Relaxed structures from a DFT study of W(CO)6 adsorbed on bare Cu2O(111)

They can include metastable forms and reference structures, such as a clean host or a free molecule. Learned potentials proposed many of the starting structures, and made any amorphous part.

A slab (6 C, 64 Cu, 38 O and 1 W atoms), relaxed in r2SCAN+rVV10 with the first 48 atoms held:
109
Lattice="11.9648 0 0 -5.9824 10.3618 0 0 0 30" pbc="T T F"
O 3.5 1.739 5
O 9.482 1.739 5
O 0.509 6.92 5
O 6.491 6.92 5
Cu -1.04 2.603 5.627
Cu 4.942 2.603 5.627
Cu -4.031 7.784 5.627
Cu 1.951 7.784 5.627
Cu 3.378 0.077 5.687
Cu 9.361 0.077 5.687
Cu 2.124 2.662 5.716
Cu 8.107 2.662 5.716
Cu 0.387 5.258 5.687
Cu 6.369 5.258 5.687
Cu -0.867 7.843 5.716
Cu 5.116 7.843 5.716
O 0.505 3.472 6.111
O 6.487 3.472 6.111
O -2.486 8.653 6.111
O 3.496 8.653 6.111
Cu -2.011 4.684 6.224
Cu 3.971 4.684 6.224
Cu -5.002 9.865 6.224
Cu 0.98 9.865 6.224
O -0.15 0.395 7.472
O 5.833 0.395 7.472
O -3.141 5.576 7.472
O 2.841 5.576 7.472
Cu 0.05 3.676 7.914
Cu 6.032 3.676 7.914
Cu -2.941 8.857 7.914
Cu 3.041 8.857 7.914
Cu 1.334 1.229 8.211
Cu 4.325 1.218 8.158
Cu 7.316 1.229 8.211
Cu 10.307 1.218 8.158
Cu -1.658 6.41 8.211
Cu 1.334 6.399 8.158
Cu 4.325 6.41 8.211
Cu 7.316 6.399 8.158
Cu 2.772 3.872 8.253
Cu 8.754 3.872 8.253
Cu -0.219 9.053 8.253
Cu 5.763 9.053 8.253
O 2.842 2.11 8.836
O 8.824 2.11 8.836
O -0.149 7.291 8.836
O 5.833 7.291 8.836
O -0.376 3.681 9.731
O -3.204 9.186 9.746
O 5.79 3.856 9.759
O 2.851 8.991 9.763
Cu 4.233 4.671 10.348
Cu 7.286 4.816 10.314
Cu 5.808 2.133 10.439
Cu 1.118 4.588 10.376
Cu -1.756 4.736 10.39
Cu 2.769 7.236 10.357
Cu -3.184 7.469 10.427
Cu -1.635 9.938 10.392
Cu -0.293 2 10.545
Cu 4.312 9.832 10.549
Cu -4.725 9.915 10.521
Cu 1.364 9.85 10.456
Cu -0.008 7.173 10.647
Cu 8.668 1.916 10.651
Cu 2.74 2.262 10.652
Cu 5.887 7.227 10.655
O 2.654 5.47 10.915
O -3.194 5.735 11.017
O 5.86 0.399 11.098
O 11.749 0.311 11.354
O 2.636 2.604 12.443
O 8.442 1.722 12.474
O 0.129 7.076 12.47
O 6.053 7.158 12.481
Cu 8.409 4.717 12.568
Cu 3.477 5.794 12.6
Cu 0.902 3.192 12.731
Cu -1.343 8.131 12.701
Cu -4.441 8.215 12.717
Cu -0.399 5.359 12.827
Cu 5.346 0.296 12.857
Cu 9.879 2.796 12.876
Cu 2.744 10.322 12.905
Cu 7.056 2.785 13.043
Cu 4.235 3.349 12.96
Cu 5.933 5.41 13.048
Cu 1.74 7.812 12.969
Cu 4.507 7.975 13.023
Cu 0.012 0.042 13.226
O -2.865 8.958 13.367
O -0.67 3.701 13.475
Cu 2.162 1.182 13.554
O 3.071 8.752 13.732
O 5.77 3.783 13.794
C -2.822 9.984 14.217
O 4.303 0.162 14.416
C 11.366 0.453 15.08
O 10.288 0.873 15.201
C 6.941 8.234 15.537
O 6.741 7.105 15.589
W -4.659 10.244 15.64
C 1.742 1.888 15.846
O 1.964 2.989 16.077
C -3.084 9.874 16.89
C -5.694 10.252 17.366
O -2.235 9.68 17.625
O 5.691 10.283 18.35

A slab (6 C, 64 Cu, 38 O and 1 W atoms), relaxed in r2SCAN+rVV10 with the first 48 atoms held:
109
Lattice="11.9648 0 0 -5.9824 10.3618 0 0 0 30" pbc="T T F"
O 3.5 1.739 5
O 9.482 1.739 5
O 0.509 6.92 5
O 6.491 6.92 5
Cu -1.04 2.603 5.627
Cu 4.942 2.603 5.627
Cu -4.031 7.784 5.627
Cu 1.951 7.784 5.627
Cu 3.378 0.077 5.687
Cu 9.361 0.077 5.687
Cu 2.124 2.662 5.716
Cu 8.107 2.662 5.716
Cu 0.387 5.258 5.687
Cu 6.369 5.258 5.687
Cu -0.867 7.843 5.716
Cu 5.116 7.843 5.716
O 0.505 3.472 6.111
O 6.487 3.472 6.111
O -2.486 8.653 6.111
O 3.496 8.653 6.111
Cu -2.011 4.684 6.224
Cu 3.971 4.684 6.224
Cu -5.002 9.865 6.224
Cu 0.98 9.865 6.224
O -0.15 0.395 7.472
O 5.833 0.395 7.472
O -3.141 5.576 7.472
O 2.841 5.576 7.472
Cu 0.05 3.676 7.914
Cu 6.032 3.676 7.914
Cu -2.941 8.857 7.914
Cu 3.041 8.857 7.914
Cu 1.334 1.229 8.211
Cu 4.325 1.218 8.158
Cu 7.316 1.229 8.211
Cu 10.307 1.218 8.158
Cu -1.658 6.41 8.211
Cu 1.334 6.399 8.158
Cu 4.325 6.41 8.211
Cu 7.316 6.399 8.158
Cu 2.772 3.872 8.253
Cu 8.754 3.872 8.253
Cu -0.219 9.053 8.253
Cu 5.763 9.053 8.253
O 2.842 2.11 8.836
O 8.824 2.11 8.836
O -0.149 7.291 8.836
O 5.833 7.291 8.836
O -3.33 9.191 9.716
O -0.324 3.754 9.751
O 5.831 3.766 9.759
O 2.76 9.047 9.754
Cu 1.219 4.654 10.29
Cu 7.29 4.79 10.297
Cu 2.799 7.285 10.339
Cu 4.32 4.612 10.411
Cu -1.757 4.748 10.388
Cu -3.287 7.466 10.383
Cu -1.744 9.923 10.378
Cu 5.782 2.062 10.485
Cu 1.265 9.861 10.512
Cu 4.236 9.874 10.536
Cu -4.848 9.956 10.469
Cu -0.319 2.064 10.56
Cu 2.627 2.251 10.65
Cu 5.653 7.101 10.642
Cu 8.759 1.969 10.654
Cu -0.221 7.351 10.653
O 2.78 5.506 10.873
O -3.203 5.741 11.001
O 5.736 0.349 11.194
O 11.662 0.366 11.358
O 2.416 2.579 12.437
O 8.722 1.825 12.483
Cu 1.931 5.875 12.518
O 5.531 6.929 12.466
O -0.403 7.46 12.475
Cu -2.01 8.324 12.52
Cu 8.289 4.799 12.577
Cu 6.907 8.096 12.739
Cu 4.836 0.343 12.812
Cu 4.164 3.052 12.793
Cu 0.884 3.561 12.8
Cu 8.737 0.032 12.89
Cu 10.042 3.04 12.904
Cu 5.783 5.159 12.913
Cu 4.009 7.855 12.934
Cu 7.194 2.713 12.976
Cu -0.509 5.719 12.992
Cu 1.206 8.125 13.02
Cu 11.351 0.133 13.25
O -3.567 9.069 13.225
Cu 1.523 1.32 13.541
O 5.719 3.495 13.602
O -0.644 4.061 13.643
O 2.701 8.796 13.723
C -3.471 10.053 14.12
O 3.668 0.212 14.28
C 10.775 0.518 15.139
O 9.707 0.933 15.351
O 6.097 7.202 15.644
C 6.331 8.322 15.559
W -5.221 10.325 15.617
C 1.217 1.964 15.811
O 1.468 3.053 16.069
C -3.605 9.947 16.809
C 11.757 0.011 17.381
O -2.726 9.749 17.505
O 11.21 0.071 18.382

A slab (6 C, 64 Cu, 38 O and 1 W atoms), relaxed in r2SCAN+rVV10 with the first 48 atoms held:
109
Lattice="11.9648 0 0 -5.9824 10.3618 0 0 0 30" pbc="T T F"
O 3.5 1.739 5
O 9.482 1.739 5
O 0.509 6.92 5
O 6.491 6.92 5
Cu -1.04 2.603 5.627
Cu 4.942 2.603 5.627
Cu -4.031 7.784 5.627
Cu 1.951 7.784 5.627
Cu 3.378 0.077 5.687
Cu 9.361 0.077 5.687
Cu 2.124 2.662 5.716
Cu 8.107 2.662 5.716
Cu 0.387 5.258 5.687
Cu 6.369 5.258 5.687
Cu -0.867 7.843 5.716
Cu 5.116 7.843 5.716
O 0.505 3.472 6.111
O 6.487 3.472 6.111
O -2.486 8.653 6.111
O 3.496 8.653 6.111
Cu -2.011 4.684 6.224
Cu 3.971 4.684 6.224
Cu -5.002 9.865 6.224
Cu 0.98 9.865 6.224
O -0.15 0.395 7.472
O 5.833 0.395 7.472
O -3.141 5.576 7.472
O 2.841 5.576 7.472
Cu 0.05 3.676 7.914
Cu 6.032 3.676 7.914
Cu -2.941 8.857 7.914
Cu 3.041 8.857 7.914
Cu 1.334 1.229 8.211
Cu 4.325 1.218 8.158
Cu 7.316 1.229 8.211
Cu 10.307 1.218 8.158
Cu -1.658 6.41 8.211
Cu 1.334 6.399 8.158
Cu 4.325 6.41 8.211
Cu 7.316 6.399 8.158
Cu 2.772 3.872 8.253
Cu 8.754 3.872 8.253
Cu -0.219 9.053 8.253
Cu 5.763 9.053 8.253
O 2.842 2.11 8.836
O 8.824 2.11 8.836
O -0.149 7.291 8.836
O 5.833 7.291 8.836
O 5.714 3.718 9.742
O -0.222 3.898 9.738
O -3.264 8.888 9.742
O 2.77 9.082 9.739
Cu 4.26 4.722 10.303
Cu -4.713 9.905 10.3
Cu 5.704 1.995 10.428
Cu -0.193 2.182 10.434
Cu -1.751 4.677 10.445
Cu 1.282 4.782 10.373
Cu -3.264 7.163 10.439
Cu 2.811 7.364 10.434
Cu 1.238 9.872 10.435
Cu 4.273 9.967 10.365
Cu 7.208 4.543 10.46
Cu -1.77 9.718 10.47
Cu 2.75 1.838 10.66
Cu 8.849 2.089 10.667
Cu 5.755 6.997 10.66
Cu -0.111 7.295 10.659
O -0.2 0.445 11.035
O 2.795 5.624 11.037
O 5.673 0.281 11.13
O 8.668 5.442 11.151
Cu 5.989 9.553 12.433
O 2.62 1.477 12.484
O 8.913 2.067 12.509
Cu 3.027 4.39 12.454
O 5.644 6.603 12.482
O -0.042 7.306 12.492
Cu -0.034 5.464 12.721
Cu -1.785 7.896 12.722
Cu 1.553 8.221 12.723
Cu -1.504 3.029 12.806
Cu 6.327 0.162 12.906
Cu 8.923 0.253 12.862
Cu 7.203 2.606 12.907
Cu 1.299 2.709 12.853
Cu 5.534 4.809 12.909
Cu -2.694 5.386 12.921
Cu 4.332 7.84 12.872
Cu -3.481 10.041 12.884
Cu 4.161 2.35 12.988
Cu 7.162 7.534 12.968
O 0.001 3.805 13.446
O 3.038 8.925 13.492
O 5.639 3.148 13.623
O -3.328 8.372 13.562
O -0.17 9.918 14.782
O -2.467 5.585 14.88
O 2.179 5.9 15.169
C -1.683 6.235 15.444
C -0.269 8.918 15.362
C 1.256 6.397 15.62
W -0.361 7.278 16.559
C -1.95 8.142 17.528
C 0.955 8.254 17.814
C -0.374 5.717 17.9
O -2.837 8.62 18.062
O 1.673 8.782 18.524
O -0.375 4.865 18.658

A slab (64 Cu and 32 O atoms), relaxed in r2SCAN+rVV10 with the first 48 atoms held:
96
Lattice="11.9648 0 0 -5.9824 10.3618 0 0 0 26" pbc="T T F"
O 3.5 1.739 5
O 9.482 1.739 5
O 0.509 6.92 5
O 6.491 6.92 5
Cu -1.04 2.603 5.627
Cu 4.942 2.603 5.627
Cu -4.031 7.784 5.627
Cu 1.951 7.784 5.627
Cu 3.378 0.077 5.687
Cu 9.361 0.077 5.687
Cu 2.124 2.662 5.716
Cu 8.107 2.662 5.716
Cu 0.387 5.258 5.687
Cu 6.369 5.258 5.687
Cu -0.867 7.843 5.716
Cu 5.116 7.843 5.716
O 0.505 3.472 6.111
O 6.487 3.472 6.111
O -2.486 8.653 6.111
O 3.496 8.653 6.111
Cu -2.011 4.684 6.224
Cu 3.971 4.684 6.224
Cu -5.002 9.865 6.224
Cu 0.98 9.865 6.224
O -0.15 0.395 7.472
O 5.833 0.395 7.472
O -3.141 5.576 7.472
O 2.841 5.576 7.472
Cu 0.05 3.676 7.914
Cu 6.032 3.676 7.914
Cu -2.941 8.857 7.914
Cu 3.041 8.857 7.914
Cu 1.334 1.229 8.211
Cu 4.325 1.218 8.158
Cu 7.316 1.229 8.211
Cu 10.307 1.218 8.158
Cu -1.658 6.41 8.211
Cu 1.334 6.399 8.158
Cu 4.325 6.41 8.211
Cu 7.316 6.399 8.158
Cu 2.772 3.872 8.253
Cu 8.754 3.872 8.253
Cu -0.219 9.053 8.253
Cu 5.763 9.053 8.253
O 2.842 2.11 8.836
O 8.824 2.11 8.836
O -0.149 7.291 8.836
O 5.833 7.291 8.836
O -0.35 3.752 9.73
O 5.819 3.886 9.749
O 2.687 8.874 9.731
O -3.113 9.187 9.737
Cu 4.227 4.638 10.319
Cu -1.77 4.787 10.317
Cu -1.562 10.079 10.264
Cu -0.326 2.022 10.378
Cu 1.165 4.554 10.413
Cu 7.29 4.827 10.388
Cu 2.648 7.136 10.371
Cu 4.177 9.748 10.395
Cu -4.692 9.932 10.355
Cu 5.853 2.198 10.515
Cu -3.09 7.483 10.462
Cu 1.3 9.844 10.474
Cu 8.742 1.917 10.666
Cu 2.892 2.256 10.675
Cu -0.172 7.045 10.664
Cu 6.043 7.432 10.67
O 11.657 0.279 10.99
O 2.674 5.398 11.022
O -3.201 5.745 11.051
O 5.902 0.476 11.191
O 8.645 1.722 12.506
O 2.927 2.5 12.516
Cu 3.799 5.889 12.463
O -0.182 6.761 12.501
O 6.315 7.644 12.51
Cu 9.117 4.683 12.58
Cu -0.994 10.111 12.623
Cu 0.48 0.554 12.677
Cu 7.342 2.997 12.819
Cu 4.512 3.425 12.827
Cu 1.419 7.682 12.774
Cu 2.791 10.264 12.757
Cu 6.182 5.83 12.901
Cu -1.638 7.839 12.862
Cu 4.562 8.128 12.854
Cu -4.14 8.671 12.869
Cu 2.866 0.714 13.017
Cu 1.208 2.875 13.018
Cu -0.381 5.004 12.989
Cu 10.179 2.566 13.051
O 6.071 4.115 13.441
O 2.89 8.564 13.354
O -2.539 9.362 13.519
O -0.35 3.369 13.76
